Relaxed structures from a DFT study of Si on Hf's site next to a vacancy of O in HfO2 (P21/c); at a 3-fold site of O

They can include metastable forms, forms that only their symmetry keeps from distorting, and reference structures, such as a clean host or a free molecule. Many lattices were held, and may come from another functional. Learned potentials proposed many of the starting structures, and made any amorphous part.

A supercell with the defect (31 Hf, 63 O and 1 Si atoms), relaxed in r2SCAN:
95
Lattice="1.7293 0 -10.4475 9.3624 0 5.2101 -5.1136 -10.3633 0.0068" pbc="T T T"
O -1.313 -8.656 -9.66
Hf 0.484 -2.431 -9.4
Hf -2.48 -10.134 -8.918
O -0.785 -6.054 -8.641
O 4.331 -0.885 -8.61
O 1.42 -3.962 -8.082
O 1.053 -9.095 -7.962
O 1.43 -6.662 -7.672
O 1.526 -1.361 -7.729
O -1.733 -9.475 -7.034
O 3.557 -4.108 -6.986
Hf 0.031 -5.441 -6.786
Hf 5.139 -5.37 -6.66
Hf 5.107 -0.201 -6.746
Hf 2.183 -8.007 -6.326
Hf 7.33 -2.796 -6.303
Hf 2.202 -2.735 -6.285
O 3.894 -6.854 -6.072
O -1.203 -6.873 -6.013
O 3.892 -1.634 -5.957
O 0.657 -3.899 -5.423
O 0.624 -9.096 -5.325
O 5.713 -9.088 -5.344
O 5.768 -3.91 -5.302
O 1.116 -6.424 -5.108
O 6.221 -6.426 -5.117
O 1.113 -1.232 -5.115
O 6.235 -1.248 -5.103
O -2.177 -8.658 -4.422
O 2.942 -8.626 -4.406
O 2.958 -3.456 -4.417
O 8.092 -3.462 -4.419
Hf 4.656 -7.556 -4.141
Hf -0.45 -7.545 -4.127
Hf -0.453 -2.376 -4.148
Hf 4.673 -2.354 -4.117
Hf -3.327 -10.161 -3.673
Hf 1.775 -10.135 -3.678
Hf 1.768 -4.963 -3.723
Hf 6.899 -4.952 -3.682
O -1.681 -6.09 -3.395
O 3.489 -6.051 -3.411
O 3.472 -0.896 -3.368
O 8.604 -0.877 -3.436
O 0.204 -3.874 -2.808
O 0.175 -9.023 -2.708
O 5.31 -9.022 -2.725
O 5.313 -3.844 -2.704
O 0.69 -6.505 -2.544
O 5.799 -6.51 -2.507
O 0.676 -1.366 -2.503
O 5.8 -1.33 -2.488
O -2.606 -9.5 -1.787
O 2.5 -9.479 -1.783
O 2.501 -4.312 -1.801
O 7.677 -4.274 -1.839
Hf 9.309 -0.223 -1.571
Hf -0.89 -5.4 -1.508
Hf 4.218 -5.393 -1.525
Hf 4.225 -0.238 -1.494
Hf 6.468 -7.974 -1.103
Hf 1.266 -7.931 -1.07
Hf 1.29 -2.84 -1.1
Hf 6.446 -2.821 -1.092
O -2.189 -6.842 -0.803
O 3.028 -1.738 -0.758
O 8.156 -1.718 -0.815
O 3.017 -6.86 -0.744
O -0.358 -3.794 -0.308
O -0.231 -9.147 -0.097
O 4.851 -9.086 -0.113
O 4.857 -3.932 -0.105
O 0.131 -6.52 -0.024
O 5.368 -6.446 0.094
O 5.36 -1.283 0.123
O 0.258 -1.224 0.105
O 7.19 -3.481 0.788
O 2.039 -8.561 0.871
O 1.963 -3.431 0.907
Hf 3.838 -7.664 1.007
Hf -1.288 -7.521 1.08
Hf 3.784 -2.37 1.106
Hf 0.89 -10.151 1.527
Hf 5.999 -4.962 1.512
O 7.738 -0.87 1.786
Si 1.318 -4.648 1.902
O 4.459 -9.066 2.485
O 4.403 -3.87 2.49
O 4.699 -6.531 2.633
O 4.932 -1.358 2.718
O 1.646 -9.503 3.418
O 6.693 -4.332 3.397
Hf 8.477 -0.222 3.689
Hf 5.568 -8.002 4.138
O 7.283 -1.692 4.418

A supercell with the defect (31 Hf, 63 O and 1 Si atoms), relaxed in HSE06:
95
Lattice="1.7293 0 -10.4475 9.3624 0 5.2101 -5.1136 -10.3633 0.0068" pbc="T T T"
O -1.303 -8.673 -9.681
Hf 0.484 -2.433 -9.404
Hf -2.475 -10.134 -8.919
O -0.797 -6.07 -8.623
O 4.322 -0.898 -8.592
O 1.434 -3.955 -8.083
O 1.064 -9.103 -7.97
O 1.407 -6.672 -7.662
O 1.515 -1.359 -7.722
O -1.72 -9.456 -7.055
O 3.575 -4.074 -6.998
Hf 0.022 -5.447 -6.78
Hf 5.131 -5.367 -6.661
Hf 5.103 -0.201 -6.746
Hf -2.889 -7.975 -6.318
Hf 2.186 -8.008 -6.329
Hf 7.337 -2.797 -6.303
Hf 2.205 -2.731 -6.281
O 3.88 -6.835 -6.057
O -1.215 -6.86 -5.995
O 3.879 -1.61 -5.934
O 5.723 -9.084 -5.354
O 0.667 -3.9 -5.429
O 0.635 -9.094 -5.333
O 5.78 -3.91 -5.311
O 1.103 -6.425 -5.099
O 6.206 -6.425 -5.115
O 6.225 -1.25 -5.096
O 1.102 -1.235 -5.105
O -2.167 -8.676 -4.442
O 2.953 -8.642 -4.424
O 2.969 -3.471 -4.431
O 8.105 -3.48 -4.438
Hf 4.651 -7.556 -4.144
Hf -0.454 -7.546 -4.125
Hf -0.457 -2.376 -4.147
Hf 4.67 -2.353 -4.117
Hf -3.317 -10.164 -3.673
Hf 1.78 -10.134 -3.679
Hf 1.771 -4.963 -3.722
Hf 6.905 -4.952 -3.685
O -1.694 -6.109 -3.376
O 3.477 -6.068 -3.395
O 8.593 -0.894 -3.421
O 3.462 -0.915 -3.347
O 0.215 -3.874 -2.815
O 0.187 -9.024 -2.716
O 5.321 -9.025 -2.736
O 5.325 -3.846 -2.712
O 0.679 -6.503 -2.539
O 5.789 -6.51 -2.503
O 0.667 -1.366 -2.494
O 5.789 -1.33 -2.481
O 7.686 -4.261 -1.858
O -2.591 -9.483 -1.804
O 2.511 -9.467 -1.802
O 2.509 -4.299 -1.813
Hf 9.302 -0.227 -1.575
Hf -0.896 -5.403 -1.508
Hf 4.214 -5.396 -1.526
Hf 4.223 -0.241 -1.491
Hf 1.27 -7.93 -1.069
Hf 1.294 -2.84 -1.101
Hf 6.45 -2.824 -1.094
O -2.208 -6.821 -0.782
O 8.146 -1.705 -0.798
O 3.01 -6.847 -0.727
O 3.02 -1.724 -0.741
O -0.353 -3.79 -0.316
O -0.217 -9.152 -0.104
O 4.862 -9.084 -0.123
O 4.868 -3.933 -0.114
O 0.117 -6.535 -0.03
O 5.362 -6.451 0.096
O 5.351 -1.287 0.131
O 0.247 -1.223 0.112
O 7.201 -3.5 0.769
O 2.054 -8.58 0.851
O 1.969 -3.434 0.894
Hf 3.846 -7.676 0.997
Hf -1.294 -7.521 1.08
Hf 3.781 -2.368 1.108
Hf 0.895 -10.152 1.526
Hf 6.003 -4.961 1.508
O 7.728 -0.889 1.805
Si 1.322 -4.634 1.906
O 4.475 -9.073 2.476
O 4.414 -3.876 2.479
O 4.674 -6.534 2.632
O 4.921 -1.359 2.727
O 1.657 -9.487 3.4
O 6.705 -4.313 3.375
Hf 8.472 -0.223 3.689
Hf 5.573 -8.004 4.137
O 7.275 -1.678 4.435

A supercell with the defect (31 Hf, 63 O and 1 Si atoms), relaxed in PBEsol:
95
Lattice="1.7293 0 -10.4475 9.3624 0 5.2101 -5.1136 -10.3633 0.0068" pbc="T T T"
O -1.31 -8.652 -9.659
Hf 0.484 -2.424 -9.397
Hf -2.482 -10.129 -8.918
O -0.784 -6.053 -8.637
O 4.333 -0.878 -8.612
O 1.399 -3.949 -8.067
O 1.054 -9.085 -7.957
O 1.446 -6.647 -7.679
O 1.528 -1.357 -7.732
O -1.732 -9.478 -7.032
O 3.547 -4.13 -6.98
Hf 0.033 -5.442 -6.783
Hf 5.146 -5.373 -6.654
Hf 5.11 -0.206 -6.745
Hf 2.182 -8.008 -6.327
Hf 7.327 -2.8 -6.302
Hf 2.199 -2.744 -6.289
O 3.899 -6.859 -6.074
O -1.202 -6.877 -6.013
O 3.894 -1.642 -5.963
O 0.655 -3.902 -5.412
O 0.625 -9.096 -5.322
O 5.715 -9.089 -5.341
O 5.768 -3.911 -5.297
O 1.117 -6.424 -5.111
O 6.225 -6.425 -5.115
O 1.113 -1.232 -5.118
O 6.234 -1.246 -5.105
O -2.177 -8.654 -4.421
O 2.944 -8.623 -4.407
O 2.959 -3.452 -4.416
O 8.09 -3.457 -4.417
Hf 4.659 -7.551 -4.14
Hf -0.447 -7.54 -4.127
Hf -0.451 -2.371 -4.146
Hf 4.675 -2.35 -4.116
Hf -3.328 -10.157 -3.674
Hf 1.773 -10.128 -3.679
Hf 1.766 -4.956 -3.723
Hf 6.899 -4.946 -3.678
O -1.681 -6.086 -3.396
O 3.488 -6.048 -3.413
O 3.472 -0.892 -3.37
O 8.602 -0.876 -3.437
O 0.203 -3.871 -2.799
O 0.176 -9.021 -2.705
O 5.312 -9.019 -2.722
O 5.313 -3.842 -2.701
O 0.689 -6.505 -2.545
O 5.798 -6.51 -2.507
O 0.676 -1.366 -2.504
O 5.799 -1.331 -2.489
O -2.604 -9.502 -1.787
O 2.503 -9.479 -1.785
O 2.501 -4.314 -1.801
O 7.675 -4.277 -1.834
Hf 9.311 -0.229 -1.571
Hf -0.888 -5.403 -1.509
Hf 4.22 -5.397 -1.524
Hf 4.227 -0.244 -1.493
Hf 6.468 -7.978 -1.104
Hf 1.265 -7.936 -1.072
Hf 1.286 -2.845 -1.098
Hf 6.442 -2.824 -1.089
O -2.188 -6.841 -0.8
O 3.026 -1.741 -0.759
O 8.155 -1.721 -0.814
O 3.016 -6.862 -0.744
O -0.36 -3.799 -0.297
O -0.231 -9.147 -0.094
O 4.855 -9.089 -0.11
O 4.857 -3.933 -0.102
O 0.136 -6.516 -0.023
O 5.367 -6.445 0.092
O 5.359 -1.281 0.122
O 0.257 -1.223 0.102
O 7.19 -3.478 0.792
O 2.041 -8.561 0.868
O 1.965 -3.429 0.906
Hf 3.844 -7.664 1.005
Hf -1.285 -7.515 1.08
Hf 3.782 -2.368 1.107
Hf 0.888 -10.147 1.528
Hf 5.996 -4.957 1.512
O 7.737 -0.867 1.787
Si 1.297 -4.671 1.89
O 4.46 -9.065 2.488
O 4.4 -3.87 2.495
O 4.7 -6.533 2.631
O 4.931 -1.357 2.717
O 1.646 -9.504 3.418
O 6.692 -4.336 3.4
Hf 8.479 -0.226 3.69
Hf 5.569 -8.007 4.138
O 7.281 -1.695 4.417

A supercell with the defect (31 Hf, 63 O and 1 Si atoms), relaxed in RPBE:
95
Lattice="1.7293 0 -10.4475 9.3624 0 5.2101 -5.1136 -10.3633 0.0068" pbc="T T T"
O -1.328 -8.618 -9.62
Hf 0.486 -2.432 -9.392
Hf -2.483 -10.13 -8.914
O -0.755 -6.02 -8.672
O 4.347 -0.857 -8.642
O 1.387 -3.973 -8.08
O 1.035 -9.07 -7.948
O 1.501 -6.622 -7.699
O 1.537 -1.365 -7.738
O -1.762 -9.517 -6.99
O 3.499 -4.204 -6.952
Hf 0.048 -5.43 -6.796
Hf 5.148 -5.378 -6.659
Hf 5.11 -0.201 -6.745
Hf 2.183 -8 -6.327
Hf 7.321 -2.795 -6.298
Hf 2.2 -2.747 -6.298
O -1.176 -6.906 -6.051
O 3.931 -6.903 -6.108
O 3.925 -1.691 -6.006
O 0.64 -3.898 -5.413
O 0.611 -9.098 -5.314
O 5.701 -9.097 -5.328
O 5.75 -3.916 -5.287
O 1.136 -6.417 -5.125
O 6.247 -6.425 -5.118
O 1.131 -1.222 -5.128
O 6.248 -1.24 -5.109
O -2.2 -8.619 -4.384
O 2.919 -8.588 -4.371
O 2.934 -3.418 -4.387
O 8.066 -3.422 -4.378
Hf -0.447 -2.37 -4.15
Hf 4.661 -7.556 -4.138
Hf -0.445 -7.542 -4.13
Hf 4.674 -2.353 -4.116
Hf -3.341 -10.153 -3.672
Hf 1.771 -10.13 -3.673
Hf 1.767 -4.956 -3.725
Hf 6.896 -4.949 -3.673
O 8.623 -0.84 -3.464
O -1.655 -6.048 -3.433
O 3.513 -6.015 -3.446
O 3.493 -0.855 -3.406
O 0.189 -3.87 -2.795
O 0.157 -9.015 -2.695
O 5.295 -9.014 -2.708
O 5.299 -3.835 -2.692
O 0.706 -6.508 -2.55
O 5.813 -6.51 -2.51
O 0.689 -1.368 -2.511
O 5.813 -1.33 -2.493
O -2.634 -9.537 -1.75
O 2.485 -4.337 -1.781
O 7.658 -4.307 -1.799
O 2.478 -9.499 -1.741
Hf 9.314 -0.215 -1.566
Hf -0.884 -5.393 -1.51
Hf 4.222 -5.389 -1.525
Hf 4.225 -0.236 -1.495
Hf 6.464 -7.971 -1.093
Hf 1.262 -7.923 -1.065
Hf 1.283 -2.848 -1.093
Hf 6.442 -2.816 -1.085
O -2.143 -6.888 -0.842
O 3.025 -6.873 -0.763
O 3.04 -1.769 -0.785
O 8.177 -1.747 -0.846
O -0.369 -3.805 -0.287
O -0.248 -9.138 -0.088
O 4.828 -9.083 -0.093
O 4.844 -3.933 -0.093
O 0.167 -6.472 -0.003
O 5.374 -6.436 0.092
O 5.368 -1.274 0.117
O 0.275 -1.225 0.1
O 7.167 -3.438 0.832
O 2 -8.504 0.925
O 1.954 -3.453 0.932
Hf 3.817 -7.639 1.026
Hf -1.269 -7.509 1.079
Hf 3.775 -2.379 1.104
Hf 0.886 -10.148 1.532
Hf 5.996 -4.96 1.518
O 7.763 -0.821 1.747
Si 1.299 -4.727 1.889
O 4.438 -9.05 2.503
O 4.378 -3.867 2.504
O 4.729 -6.526 2.631
O 4.945 -1.358 2.708
O 6.664 -4.372 3.44
O 1.618 -9.542 3.458
Hf 8.48 -0.221 3.692
Hf 5.568 -8.001 4.144
O 7.301 -1.725 4.384
